Relaxed surfaces of Mo2S4Se3 (C2)

Miller indices refer to the conventional cell with roughly a = 6.3 Å, b = 11.0 Å, c = 11.8 Å, beta = 93.6°. A slab's termination, or an adsorbate's site, needn't be the most stable one. Unless it was free, the lattice is the bulk crystal's, which may come from another functional.

A (001) slab (4 Mo, 8 S and 6 Se atoms), relaxed in r2SCAN+rVV10 with the first 7 atoms held:
18
Lattice="6.3355 0 0 3.1677 5.4908 0 0 0 23.3881" pbc="T T F"
Se 5.997 0.604 9.7
Se 5.954 4.207 9.691
Se 4.465 2.391 9.796
S 2.917 1.541 12.978
S 6.093 1.548 12.985
S 4.505 4.294 12.977
S 7.677 4.29 12.98
Se 1.585 2.405 7.236
Se 6.43 0.594 7.389
Se 6.417 4.202 7.389
Mo 4.504 2.46 14.533
Mo 7.675 2.461 14.54
Mo 6.091 5.205 14.539
Mo 9.258 5.207 14.54
S 2.923 1.545 16.095
S 6.088 1.547 16.096
S 4.506 4.289 16.093
S 7.675 4.291 16.097

A (001) slab (4 Mo, 8 S and 6 Se atoms), relaxed in r2SCAN+rVV10 with the first 12 atoms held:
18
Lattice="6.3355 0 0 3.1677 5.4908 0 0 0 24.2732" pbc="T T F"
S 2.917 1.541 10.577
S 6.093 1.548 10.584
S 4.505 4.294 10.576
S 7.677 4.29 10.579
Mo 4.503 2.46 12.13
Mo 7.677 2.46 12.143
Mo 6.09 5.205 12.137
Mo 9.258 5.207 12.137
S 2.928 1.541 13.696
S 6.087 1.548 13.689
S 4.503 4.29 13.694
S 7.675 4.294 13.697
Se 5.096 0.468 6.849
Se 6.127 5.178 7.173
Se 5.767 2.795 7.401
Se 6.413 2.795 16.872
Se 6.053 5.178 17.1
Se 0.749 0.468 17.424

A (112) slab (24 Mo, 48 S and 36 Se atoms), relaxed in r2SCAN+rVV10 with the first 46 atoms held:
108
Lattice="12.6781 0 0 0.1155 16.3989 0 0 0 26.7402" pbc="T T F"
S 1.461 7.246 11.31
S 4.634 7.243 11.302
S 7.801 7.246 11.31
S 10.973 7.243 11.302
S 3.037 11.395 11.426
S 6.216 11.395 11.426
S 9.376 11.395 11.426
S 12.556 11.395 11.426
Se 3.765 15.931 11.37
Se 10.104 15.931 11.37
Mo 3.047 9.006 11.691
Mo 6.216 9.008 11.698
Mo 9.386 9.006 11.691
Mo 12.555 9.008 11.698
Se 6.178 1.845 12.423
Se 12.518 1.845 12.423
Se 3.866 1.479 12.674
Se 10.205 1.479 12.674
Se 0.526 14.684 12.719
Se 6.865 14.684 12.719
Se 4.548 14.347 12.927
Se 10.887 14.347 12.927
S 3.046 5.372 13.311
S 6.216 5.377 13.303
S 9.385 5.372 13.311
S 12.555 5.377 13.303
S 1.465 9.52 13.424
S 4.632 9.525 13.426
S 7.804 9.52 13.424
S 10.971 9.525 13.426
Mo 1.461 7.139 13.71
Mo 4.631 7.136 13.703
Mo 7.8 7.139 13.71
Mo 10.97 7.136 13.703
Se 0.669 0.269 13.958
Se 7.008 0.269 13.958
S 1.468 3.499 15.314
S 4.635 3.502 15.322
S 7.808 3.499 15.314
S 10.974 3.502 15.322
S 3.051 7.651 15.439
S 6.211 7.651 15.438
S 9.39 7.651 15.439
S 12.55 7.651 15.438
Se 0.599 12.187 15.382
Se 6.938 12.187 15.382
S 1.461 14.076 6.383
S 7.8 14.076 6.383
S 4.633 11.185 7.228
S 10.972 11.185 7.228
S 1.462 10.906 7.296
S 7.801 10.906 7.296
Se 0.456 2.814 7.662
Se 6.795 2.814 7.662
Mo 2.847 12.753 7.726
Mo 6.418 12.755 7.73
Mo 9.186 12.753 7.726
Mo 12.757 12.755 7.73
Se 2.844 5.393 8.46
Se 9.183 5.393 8.46
Se 3.793 1.889 8.642
Se 10.132 1.889 8.642
Se 0.589 4.801 8.906
Se 6.928 4.801 8.906
Se 1.54 1.259 9.041
Se 7.88 1.259 9.041
S 3.069 9.141 9.295
S 6.19 9.14 9.299
S 9.408 9.141 9.295
S 12.529 9.14 9.299
S 4.63 13.349 9.263
S 10.969 13.349 9.263
S 1.468 13.284 9.547
S 7.807 13.284 9.547
Mo 1.461 10.882 9.698
Mo 4.628 10.922 9.684
Mo 7.8 10.882 9.698
Mo 10.967 10.922 9.684
Se 3.87 3.868 9.909
Se 10.209 3.868 9.909
Mo 3.05 5.284 15.699
Mo 6.219 5.253 15.712
Mo 9.389 5.284 15.699
Mo 12.558 5.253 15.712
Se 2.946 14.703 16.399
Se 9.285 14.703 16.399
Se 3.815 11.152 16.526
Se 10.154 11.152 16.526
Se 0.672 14.135 16.703
Se 7.011 14.135 16.703
Se 1.535 10.633 16.87
Se 7.874 10.633 16.87
S 3.048 1.644 17.198
S 9.387 1.644 17.198
S 1.454 5.732 17.461
S 4.645 5.733 17.462
S 7.793 5.732 17.461
S 10.984 5.733 17.462
Mo 1.511 3.358 17.679
Mo 4.585 3.359 17.681
Mo 7.85 3.358 17.679
Mo 10.924 3.359 17.681
Se 3.974 13.124 17.787
Se 10.313 13.124 17.787
S 6.219 2.074 18.665
S 12.558 2.074 18.665
S 3.047 3.843 19.382
S 9.386 3.843 19.382
